Relaxed surfaces of Zr5B8SnCd4 (R3m)

Miller indices refer to the conventional cell with roughly a = 3.2 Å, c = 86.3 Å. A slab's termination, or an adsorbate's site, needn't be the most stable one. Unless it was free, the lattice is the bulk crystal's, which may come from another functional.

A (10-17) slab (32 B, 16 Cd, 4 Sn and 20 Zr atoms), relaxed in PBEsol with the first 32 atoms held:
72
Lattice="3.1751 0 0 -1.5875 29.4286 0 0 0 27.9066" pbc="T T F"
Zr 0 24.211 11.591
Cd 1.588 10.913 11.744
Zr 0 5.57 11.998
Cd 0 13.397 12.128
B 1.588 26.118 12.104
B 1.588 0.305 12.235
Zr 0 20.858 12.339
Sn 1.588 8.172 12.356
Zr 0 2.21 12.749
B 1.588 22.701 12.867
B 0 26.317 12.998
B 1.588 4.118 13.262
Cd 0 16.115 13.399
Zr 1.588 28.226 13.511
Cd 1.588 18.639 13.774
B 0 22.895 13.763
B 1.588 0.704 14.024
B 0 4.327 14.154
Zr 1.588 24.81 14.274
Cd 0 11.512 14.427
Zr 1.588 6.17 14.682
Cd 1.588 13.996 14.812
B 0 26.718 14.787
B 0 0.905 14.919
Sn 0 8.772 15.04
Zr 1.588 21.458 15.023
Zr 1.588 2.81 15.432
B 0 23.3 15.551
B 1.588 26.917 15.682
B 0 4.718 15.945
Cd 1.588 16.715 16.083
Zr 0 28.826 16.195
B 1.588 21.648 7.833
Zr 1.588 27.117 8.242
B 0 21.757 8.346
B 0 28.826 8.785
Zr 1.588 23.687 8.927
B 0 25.581 9.46
B 1.588 29.144 9.509
Zr 1.588 20.303 9.653
Zr 1.588 1.607 10.095
B 0 22.13 10.176
B 1.588 25.768 10.313
B 0 3.436 10.674
Cd 1.588 15.564 10.849
Zr 0 27.633 10.885
Cd 0 18.035 10.989
B 1.588 22.322 11.059
B 0 0.127 11.34
B 1.588 3.752 11.389
Cd 0 19.192 16.364
B 1.588 23.477 16.403
B 0 1.32 16.747
B 1.588 4.909 16.848
Zr 0 25.356 16.912
Cd 1.588 12.063 17.342
Cd 0 14.533 17.332
Zr 0 6.781 17.352
B 1.588 1.603 17.504
B 1.588 27.283 17.528
Zr 0 22.072 17.658
B 0 27.408 18.035
Zr 0 3.363 18.098
Sn 1.588 9.329 18.063
B 1.588 5.275 18.631
Cd 0 17.228 18.943
Cd 1.588 19.774 18.941
B 0 5.57 19.386
Cd 1.588 14.859 19.933
Zr 1.588 7.082 20.191
Cd 0 12.413 20.21
Sn 0 9.623 20.844

A (1 0 -1 16) slab (40 B, 20 Cd, 5 Sn and 25 Zr atoms), relaxed in PBEsol with the first 31 atoms held:
90
Lattice="3.1751 0 0 0 32.2481 0 0 0 26.6238" pbc="T T F"
Sn 0 2.534 11.474
B 0 18.392 11.61
Zr 1.588 20.375 11.627
B 0 22.35 11.647
B 0 30.257 11.726
Zr 1.588 32.173 11.777
Cd 0 8.787 12.398
B 1.588 22.766 12.464
Zr 0 24.742 12.484
B 1.588 26.716 12.505
Cd 1.588 6.286 12.646
Cd 1.588 14.274 12.683
Cd 0 11.737 12.95
Zr 1.588 17.315 13.189
B 0 19.231 13.24
B 0 27.134 13.321
Zr 1.588 29.107 13.343
B 0 31.083 13.363
Sn 1.588 3.785 13.923
B 1.588 19.643 14.059
Zr 0 21.625 14.076
B 1.588 23.6 14.096
Zr 0 1.176 14.226
B 1.588 31.507 14.175
Cd 1.588 10.037 14.847
B 0 24.016 14.913
Zr 1.588 25.993 14.933
B 0 27.967 14.954
Cd 0 7.536 15.095
Cd 0 15.525 15.132
Cd 1.588 12.987 15.399
Cd 0 6.344 7.45
Zr 0 22.201 7.592
Cd 1.588 11.866 7.681
B 1.588 20.432 7.699
B 1.588 24.109 7.766
Cd 0 9.315 7.891
Cd 1.588 3.853 8.079
Zr 1.588 14.988 8.135
B 0 24.59 8.377
B 0 16.645 8.49
Zr 1.588 26.58 8.469
B 0 28.451 8.614
Sn 1.588 1.088 8.761
Zr 0 19.151 9.081
B 1.588 17.125 9.152
B 1.588 28.937 9.227
B 1.588 21.144 9.255
Zr 0 30.812 9.324
Cd 1.588 7.645 9.904
B 0 21.535 10.037
B 0 25.472 10.044
Cd 0 13.101 10.096
Zr 1.588 23.498 10.087
Cd 0 5.149 10.357
Cd 1.588 10.547 10.518
Zr 0 16.058 10.766
B 1.588 17.991 10.772
B 1.588 25.891 10.855
Zr 0 27.844 10.947
B 1.588 29.824 10.92
Zr 0 18.592 15.68
B 1.588 20.503 15.7
Zr 0 30.363 15.739
B 1.588 0.086 15.83
B 1.588 28.378 15.788
B 0 20.934 16.501
Zr 1.588 22.899 16.477
B 0 24.853 16.524
B 0 0.519 16.636
Sn 0 5.118 16.599
Zr 1.588 2.461 16.654
B 1.588 25.255 17.304
Cd 0 11.201 17.431
B 1.588 29.264 17.436
Zr 0 27.253 17.48
Cd 1.588 16.735 17.59
Cd 1.588 8.722 17.817
Cd 0 14.144 17.869
Zr 1.588 19.939 18.054
B 0 29.772 18.061
B 0 21.805 18.186
Zr 1.588 31.595 18.225
B 0 1.331 18.283
B 1.588 22.263 18.8
B 1.588 1.815 18.932
B 1.588 25.969 18.861
Zr 0 24.197 18.964
Sn 1.588 6.164 19.159
Zr 0 3.521 19.272

A (10-14) slab (32 B, 16 Cd, 4 Sn and 20 Zr atoms), relaxed in PBEsol with the first 32 atoms held:
72
Lattice="3.1751 0 0 0 28.9538 0 0 0 27.926" pbc="T T F"
Cd 0 11.875 11.631
Cd 1.588 19.032 11.641
B 0 26.749 11.58
Zr 1.588 3.117 11.825
Sn 0 9.09 11.986
B 0 23.271 12.024
Cd 1.588 14.313 12.243
Zr 1.588 28.602 12.267
B 0 4.969 12.512
Zr 1.588 25.13 12.711
B 0 1.499 12.955
Zr 1.588 21.723 13.146
B 1.588 5.094 13.42
B 0 26.982 13.398
Cd 1.588 16.902 13.761
B 0 23.508 13.842
B 1.588 1.616 13.864
Zr 0 6.88 14.116
B 1.588 27.097 14.307
Cd 1.588 12.223 14.358
Cd 0 19.38 14.369
Zr 0 3.465 14.552
Sn 1.588 9.438 14.714
B 1.588 23.619 14.751
Cd 0 14.661 14.971
Zr 0 28.95 14.995
B 1.588 5.318 15.24
Zr 0 25.478 15.438
B 1.588 1.847 15.683
Zr 0 22.071 15.873
B 0 5.442 16.148
B 1.588 27.33 16.126
B 0 0.878 7.844
B 1.588 0.929 8.348
B 0 22.874 8.748
Zr 0 2.836 9.126
B 1.588 22.943 9.265
Zr 0 28.268 9.585
B 1.588 4.552 9.895
Zr 0 24.806 10.023
B 1.588 1.168 10.215
Zr 0 21.379 10.445
B 0 4.772 10.63
B 1.588 26.644 10.713
B 0 1.278 11.119
B 1.588 23.167 11.121
Cd 0 16.593 11.169
Zr 1.588 6.473 11.389
B 0 1.97 16.545
Cd 0 17.254 16.546
B 1.588 23.85 16.565
Zr 1.588 7.244 16.837
Cd 1.588 19.695 17.003
B 0 27.45 17.035
Zr 1.588 3.83 17.245
Cd 0 12.504 17.292
B 0 23.962 17.434
Cd 1.588 14.956 17.542
Zr 1.588 0.355 17.676
Sn 0 9.719 17.768
B 0 5.623 17.969
Zr 1.588 25.808 18.121
Zr 1.588 22.445 18.554
B 1.588 5.835 18.75
B 0 27.685 18.89
Cd 1.588 17.509 19.41
B 1.588 27.751 19.401
Cd 0 20.042 19.631
Zr 0 7.293 19.681
Cd 1.588 12.603 20.186
Cd 0 15.063 20.166
Sn 1.588 9.764 20.55

A (01-18) slab (32 B, 16 Cd, 4 Sn and 20 Zr atoms), relaxed in PBEsol with the first 43 atoms held:
72
Lattice="3.1751 0 0 0 29.642 0 0 0 30.0229" pbc="T T F"
Cd 1.588 7.518 11.886
B 1.588 22.727 11.985
B 0 26.345 11.963
Zr 1.588 1.959 12.359
Zr 0 20.806 12.441
B 0 0.093 12.828
B 1.588 18.881 12.895
B 1.588 26.119 12.851
Cd 1.588 12.088 13.053
Zr 0 24.197 13.307
Cd 0 9.56 13.353
B 1.588 29.516 13.719
B 0 18.649 13.782
B 1.588 22.274 13.762
Sn 0 4.117 13.856
Zr 0 27.585 14.172
Zr 1.588 16.797 14.255
Cd 0 14.169 14.53
Cd 0 6.838 14.551
B 0 22.047 14.65
B 1.588 25.664 14.627
Zr 0 1.279 15.023
Zr 1.588 20.125 15.105
B 0 25.439 15.516
B 1.588 29.054 15.493
B 0 18.201 15.56
Cd 0 11.408 15.717
Cd 1.588 8.879 16.018
Zr 1.588 23.517 15.971
B 1.588 17.969 16.446
B 0 21.594 16.426
B 0 28.836 16.383
Sn 1.588 3.437 16.52
Zr 1.588 26.905 16.836
Zr 0 16.117 16.92
Cd 1.588 6.158 17.215
Cd 1.588 13.489 17.194
B 1.588 21.367 17.314
B 0 24.984 17.291
Zr 1.588 0.599 17.687
Zr 0 19.445 17.769
B 1.588 17.521 18.224
B 1.588 24.758 18.18
B 0 1.256 7.816
B 1.588 1.152 8.314
Zr 0 28.809 8.87
B 1.588 27.064 9.46
Zr 0 2.588 9.664
B 1.588 0.732 10.152
B 0 26.759 10.173
Zr 1.588 24.839 10.66
Sn 1.588 4.846 10.898
B 0 0.525 11.034
B 0 23.069 11.227
Zr 1.588 28.266 11.555
Cd 1.588 10.727 18.493
Cd 0 8.241 18.574
Zr 0 22.877 18.633
B 0 17.312 19.117
B 1.588 20.927 19.143
Sn 0 2.614 19.275
Zr 1.588 15.435 19.568
Cd 0 12.852 19.831
B 0 20.591 19.873
Cd 0 5.36 19.998
Zr 1.588 18.81 20.421
B 0 16.868 20.875
Cd 1.588 7.549 21.128
Cd 0 10.051 21.317
B 1.588 16.552 21.636
Cd 1.588 12.373 22.398
Zr 0 15.023 22.356

A (0 1 -1 17) slab (40 B, 20 Cd, 5 Sn and 25 Zr atoms), relaxed in PBEsol with the first 31 atoms held:
90
Lattice="3.1751 0 0 1.5875 32.6751 0 0 0 26.4906" pbc="T T F"
Cd 3.175 5.603 11.096
Cd 1.588 0.111 11.245
Zr 1.588 8.219 11.473
B 3.175 10.13 11.467
Cd 3.175 2.636 11.572
B 3.175 18.037 11.585
Zr 1.588 20.011 11.613
B 3.175 21.994 11.647
Cd 3.175 29.854 11.74
B 1.588 13.65 12.334
Zr 3.175 15.626 12.363
B 1.588 17.601 12.391
Sn 1.588 26.075 12.818
B 3.175 9.261 13.081
Zr 1.588 11.238 13.111
B 3.175 13.213 13.139
B 3.175 21.112 13.254
Zr 1.588 23.037 13.255
Cd 1.588 4.292 13.513
Cd 1.588 31.475 13.662
Zr 3.175 6.908 13.89
B 1.588 8.819 13.884
Cd 1.588 1.325 13.989
B 1.588 16.726 14.002
Zr 3.175 18.7 14.03
B 1.588 20.683 14.064
Cd 1.588 28.543 14.157
B 3.175 12.339 14.751
Zr 1.588 14.315 14.78
B 3.175 16.29 14.808
Sn 3.175 24.763 15.235
Zr 3.175 18.284 7.537
B 1.588 16.364 7.662
B 1.588 20.05 7.686
Sn 1.588 28.538 7.716
Zr 1.588 13.879 8.298
B 3.175 15.87 8.261
Zr 1.588 25.539 8.275
B 3.175 11.987 8.404
B 3.175 23.835 8.569
Cd 1.588 6.871 8.709
Cd 3.175 1.359 8.784
Cd 1.588 3.902 9.045
B 1.588 11.499 9.016
Zr 3.175 9.628 9.064
Zr 3.175 21.31 9.1
Cd 1.588 31.093 9.122
B 1.588 19.308 9.227
B 1.588 23.334 9.21
B 3.175 14.951 9.904
Zr 1.588 16.925 9.994
B 3.175 18.891 9.995
Sn 3.175 27.416 10.201
B 1.588 10.583 10.675
Zr 3.175 12.559 10.745
B 1.588 14.515 10.705
B 1.588 22.428 10.812
Zr 3.175 24.389 10.867
B 1.588 7.967 15.511
Zr 3.175 9.93 15.474
B 1.588 11.908 15.571
B 1.588 19.779 15.691
Zr 3.175 21.701 15.7
Cd 3.175 30.317 16.016
Cd 3.175 2.994 16.071
Zr 1.588 5.6 16.277
B 3.175 7.522 16.304
B 3.175 15.408 16.398
Zr 1.588 17.362 16.401
Cd 3.175 27.392 16.41
Cd 3.175 0.101 16.514
B 3.175 19.33 16.48
B 1.588 10.977 17.2
B 1.588 14.985 17.166
Zr 3.175 12.983 17.289
B 3.175 10.461 17.816
B 3.175 6.65 17.903
Zr 1.588 8.64 17.931
Sn 1.588 23.173 18.008
B 3.175 18.385 18.148
Zr 1.588 20.242 18.091
Cd 1.588 25.963 18.461
Cd 1.588 29.046 18.472
Cd 1.588 1.802 18.608
B 1.588 6.144 18.556
B 1.588 14.221 18.701
B 1.588 17.904 18.746
Zr 3.175 4.478 18.877
Zr 3.175 15.98 18.859
Cd 3.175 31.519 18.929
